Relaxed structures from a DFT study of atomic C adsorbed on Al/Ni-terminated NiAl(110) precovered with 8.5 CO per nm²

They can include metastable forms and reference structures, such as a clean host or a free molecule. Learned potentials proposed many of the starting structures, and made any amorphous part.

A slab (Al32C9Ni32O8), relaxed in rev-vdW-DF2 with the first 32 atoms held:
81
Lattice="9.9787 0 0 -3.3262 9.408 0 0 0 22.5" pbc="T T F"
Ni 0 0 6
Al 2.495 0 6
Ni 4.989 0 6
Al 7.484 0 6
Al -0.832 2.352 6
Ni 1.663 2.352 6
Al 4.158 2.352 6
Ni 6.652 2.352 6
Ni -1.663 4.704 6
Al 0.832 4.704 6
Ni 3.326 4.704 6
Al 5.821 4.704 6
Al -2.495 7.056 6
Ni 0 7.056 6
Al 2.495 7.056 6
Ni 4.989 7.056 6
Al 0.832 1.176 8.037
Ni 3.326 1.176 8.037
Al 5.821 1.176 8.037
Ni 8.316 1.176 8.037
Ni 0 3.528 8.037
Al 2.495 3.528 8.037
Ni 4.989 3.528 8.037
Al 7.484 3.528 8.037
Al -0.832 5.88 8.037
Ni 1.663 5.88 8.037
Al 4.158 5.88 8.037
Ni 6.653 5.88 8.037
Ni -1.663 8.232 8.037
Al 0.832 8.232 8.037
Ni 3.326 8.232 8.037
Al 5.821 8.232 8.037
Ni 4.912 0.046 9.991
Ni 6.6 2.345 10.048
Ni 1.654 2.35 10.031
Ni 5.056 7.003 9.979
Ni 0.064 7.083 10.03
Al 2.47 0 10.088
Al 9.129 2.345 10.12
Al 4.13 2.373 10.067
Ni -1.643 4.714 10.087
Al 0.836 4.705 10.09
Al 5.844 4.686 10.072
Ni 3.345 4.753 10.063
Al -2.46 7.057 10.073
Al 2.524 7.089 10.095
Ni 6.656 9.387 10.071
Al 4.136 9.379 10.159
Al 2.505 3.521 12.037
Al 5.835 1.068 12.064
Al 0.866 1.237 12.068
Al 7.479 3.547 12.058
Al 4.2 5.853 12.058
Al -0.817 5.957 12.051
Al 0.778 8.222 12.099
Al 5.686 8.193 12.069
Ni 3.38 1.153 12.193
Ni 5.028 3.445 12.18
Ni 1.705 5.904 12.161
Ni 6.653 5.918 12.191
Ni -1.816 8.291 12.209
Ni -0.011 3.613 12.276
C 3.922 9.092 12.264
Ni 8.444 1.314 12.493
Ni 2.927 7.763 13.37
C 2.395 6.053 13.94
C 3.32 1.158 13.963
C 5.069 3.463 13.952
C -0.088 3.896 14.025
C 6.809 5.787 13.954
C -1.944 8.411 13.972
C 8.594 1.255 14.262
O 2.426 5.395 14.921
C 2.785 8.502 15.002
O 3.29 1.167 15.117
O 5.093 3.457 15.105
O 6.917 5.721 15.101
O -2.039 8.469 15.121
O -0.153 4.067 15.163
O 8.679 1.171 15.406
O 2.648 8.972 16.04

A slab (Al32C9Ni32O8), relaxed in rev-vdW-DF2 with the first 32 atoms held:
81
Lattice="9.9787 0 0 -3.3262 9.408 0 0 0 22.5" pbc="T T F"
Ni 0 0 6
Al 2.495 0 6
Ni 4.989 0 6
Al 7.484 0 6
Al -0.832 2.352 6
Ni 1.663 2.352 6
Al 4.158 2.352 6
Ni 6.652 2.352 6
Ni -1.663 4.704 6
Al 0.832 4.704 6
Ni 3.326 4.704 6
Al 5.821 4.704 6
Al -2.495 7.056 6
Ni 0 7.056 6
Al 2.495 7.056 6
Ni 4.989 7.056 6
Al 0.832 1.176 8.037
Ni 3.326 1.176 8.037
Al 5.821 1.176 8.037
Ni 8.316 1.176 8.037
Ni 0 3.528 8.037
Al 2.495 3.528 8.037
Ni 4.989 3.528 8.037
Al 7.484 3.528 8.037
Al -0.832 5.88 8.037
Ni 1.663 5.88 8.037
Al 4.158 5.88 8.037
Ni 6.653 5.88 8.037
Ni -1.663 8.232 8.037
Al 0.832 8.232 8.037
Ni 3.326 8.232 8.037
Al 5.821 8.232 8.037
Ni 4.99 0 9.965
Ni 6.631 2.321 10.028
Ni 0.022 7.087 10.028
Ni 0 0 10.062
Al 2.493 0.034 10.077
Al 4.125 2.342 10.077
Al 9.106 2.34 10.095
Ni 1.617 2.384 10.066
Al 0.829 4.746 10.094
Ni 3.326 4.704 10.062
Al 5.823 4.662 10.094
Ni 5.036 7.024 10.066
Al -2.454 7.068 10.094
Al 2.528 7.066 10.077
Al 4.159 9.374 10.077
Ni -1.663 4.704 10.28
Al 5.745 1.07 12.025
Al 0.907 8.338 12.024
Al 0.753 1.225 12.056
Al 2.421 3.586 12.056
Al 4.231 5.822 12.056
Al 5.9 8.183 12.056
Ni 8.249 0.994 12.248
Ni 3.246 1.232 12.242
Al 7.24 3.184 12.177
Ni 4.838 3.405 12.248
Ni 1.814 6.004 12.248
Al -0.588 6.223 12.177
Ni 3.407 8.175 12.242
Ni -1.596 8.414 12.248
Ni -0.042 3.556 12.351
C -1.663 4.704 12.36
Ni 6.694 5.851 12.35
C 3.268 1.216 14.013
C 8.274 1.238 14
C 0.472 3.194 14.003
C 5.055 3.514 14.001
C 1.592 5.897 14
C 6.183 6.214 14.003
C -1.618 8.167 14
C 3.386 8.19 14.013
O 8.234 1.355 15.149
O 0.733 3.009 15.113
O 5.174 3.517 15.15
O 1.469 5.896 15.148
O 5.922 6.399 15.113
O -1.576 8.049 15.148
O 3.31 1.186 15.166
O 3.344 8.219 15.166

A slab (Al32C9Ni32O8), relaxed in rev-vdW-DF2 with the first 32 atoms held:
81
Lattice="9.9787 0 0 -3.3262 9.408 0 0 0 22.5" pbc="T T F"
Ni 0 0 6
Al 2.495 0 6
Ni 4.989 0 6
Al 7.484 0 6
Al -0.832 2.352 6
Ni 1.663 2.352 6
Al 4.158 2.352 6
Ni 6.652 2.352 6
Ni -1.663 4.704 6
Al 0.832 4.704 6
Ni 3.326 4.704 6
Al 5.821 4.704 6
Al -2.495 7.056 6
Ni 0 7.056 6
Al 2.495 7.056 6
Ni 4.989 7.056 6
Al 0.832 1.176 8.037
Ni 3.326 1.176 8.037
Al 5.821 1.176 8.037
Ni 8.316 1.176 8.037
Ni 0 3.528 8.037
Al 2.495 3.528 8.037
Ni 4.989 3.528 8.037
Al 7.484 3.528 8.037
Al -0.832 5.88 8.037
Ni 1.663 5.88 8.037
Al 4.158 5.88 8.037
Ni 6.653 5.88 8.037
Ni -1.663 8.232 8.037
Al 0.832 8.232 8.037
Ni 3.326 8.232 8.037
Al 5.821 8.232 8.037
Ni 4.988 0.059 10.035
Ni 6.587 2.393 10.023
Al 2.497 7.06 10.044
Ni 5.045 7.075 10.036
Ni -3.266 9.36 10.021
Al 2.509 0 10.071
Ni 1.606 2.313 10.106
Al 9.131 2.329 10.099
Al 4.122 2.36 10.068
Ni 8.298 4.637 10.106
Al 0.83 4.702 10.066
Ni 3.333 4.707 10.064
Al 5.817 4.717 10.071
Al -2.475 7.024 10.068
Ni 0.001 7.063 10.065
Al 7.52 0.051 10.174
Al 2.501 3.52 12.037
Al -0.841 5.882 12.038
Al 4.183 5.871 12.026
Al 0.817 8.253 12.026
Al 0.778 1.159 12.108
Al 5.896 1.152 12.114
Al 7.487 3.472 12.11
Ni 3.215 8.071 12.128
Al 5.773 8.296 12.113
Ni 3.343 1.172 12.196
Ni 5.005 3.495 12.167
Ni 0.039 3.58 12.241
Ni 1.675 5.897 12.213
Ni 6.642 5.896 12.197
Ni -1.698 8.234 12.166
C 7.639 0.219 12.396
Ni 8.667 1.674 13.559
C 4.62 3.761 13.88
C 1.896 6.21 13.948
C -1.316 7.96 13.879
C 3.324 1.16 13.969
C 0.13 3.695 14.015
C 6.629 5.884 13.97
C 9.689 0.799 14.747
C 7.51 2.36 14.747
O 4.351 3.942 14.991
O -1.054 7.766 14.989
O 3.311 1.16 15.123
O 0.288 3.91 15.144
O 6.628 5.88 15.124
O 2.047 6.425 15.072
O 0.197 0.313 15.669
O 6.896 2.669 15.67

A slab (Al32C8Ni32O8), relaxed in rev-vdW-DF2 with the first 32 atoms held:
80
Lattice="9.9787 0 0 -3.3262 9.408 0 0 0 22.5" pbc="T T F"
Ni 0 0 6
Al 2.495 0 6
Ni 4.989 0 6
Al 7.484 0 6
Al -0.832 2.352 6
Ni 1.663 2.352 6
Al 4.158 2.352 6
Ni 6.652 2.352 6
Ni -1.663 4.704 6
Al 0.832 4.704 6
Ni 3.326 4.704 6
Al 5.821 4.704 6
Al -2.495 7.056 6
Ni 0 7.056 6
Al 2.495 7.056 6
Ni 4.989 7.056 6
Al 0.832 1.176 8.037
Ni 3.326 1.176 8.037
Al 5.821 1.176 8.037
Ni 8.316 1.176 8.037
Ni 0 3.528 8.037
Al 2.495 3.528 8.037
Ni 4.989 3.528 8.037
Al 7.484 3.528 8.037
Al -0.832 5.88 8.037
Ni 1.663 5.88 8.037
Al 4.158 5.88 8.037
Ni 6.653 5.88 8.037
Ni -1.663 8.232 8.037
Al 0.832 8.232 8.037
Ni 3.326 8.232 8.037
Al 5.821 8.232 8.037
Ni 1.664 2.352 10.023
Ni 6.653 2.352 10.035
Ni 0.001 7.056 10.024
Ni 4.99 7.056 10.036
Ni 0.003 0.007 10.084
Al 2.495 0 10.086
Al 7.485 0 10.081
Al 4.158 2.347 10.084
Al -0.831 2.357 10.084
Ni -1.662 4.71 10.084
Al 0.832 4.704 10.086
Ni 3.324 4.697 10.083
Al 5.821 4.704 10.081
Al -2.494 7.061 10.083
Al 2.495 7.051 10.083
Ni 1.662 9.402 10.083
Al 0.854 1.216 12.06
Al 5.845 1.198 12.056
Al 2.473 3.488 12.061
Al 7.461 3.506 12.056
Al -0.811 5.92 12.06
Al 4.18 5.902 12.056
Al 0.812 8.192 12.06
Al 5.8 8.21 12.055
Ni 3.372 1.139 12.22
Ni 8.351 1.158 12.211
Ni 4.955 3.546 12.211
Ni -0.045 3.566 12.22
Ni 1.707 5.843 12.219
Ni 6.686 5.862 12.21
Ni 3.294 8.25 12.211
Ni -1.706 8.269 12.219
C 3.557 1.002 13.977
C 8.489 1.069 13.975
C 4.821 3.636 13.975
C -0.231 3.705 13.976
C 1.886 5.713 13.977
C 6.815 5.775 13.974
C 3.168 8.338 13.975
C -1.886 8.402 13.976
O 3.68 0.909 15.121
O 8.583 1.011 15.124
O 4.731 3.693 15.124
O -0.355 3.8 15.12
O 2.004 5.624 15.122
O 6.902 5.719 15.124
O 3.084 8.395 15.125
O -2.005 8.493 15.121
